Relaxed crystal structures

CsAuF4 (P4/mbm), relaxed in r2SCAN:
{"group": "P4/mbm", "cell": {"a": 6.389, "c": 6.327}, "sites": [["Cs", "2b", 0, 0, 0.5], ["Au", "2d", 0, 0.5, 0], ["F", "8k", 0.1519, 0.6519, 0.2147]]}

NaAuF4 (P4/mcc), relaxed in r2SCAN:
{"group": "P4/mcc", "cell": {"a": 5.248, "c": 6.27}, "sites": [["Au", "2b", 0, 0, 0], ["Na", "2c", 0.5, 0.5, 0.25], ["F", "8m", 0.3074, 0.2013, 0]]}

KAuF4 (P4/mcc), relaxed in r2SCAN:
{"group": "P4/mcc", "cell": {"a": 5.552, "c": 7.016}, "sites": [["Au", "2b", 0, 0, 0], ["K", "2c", 0.5, 0.5, 0.25], ["F", "8m", 0.2878, 0.1935, 0]]}
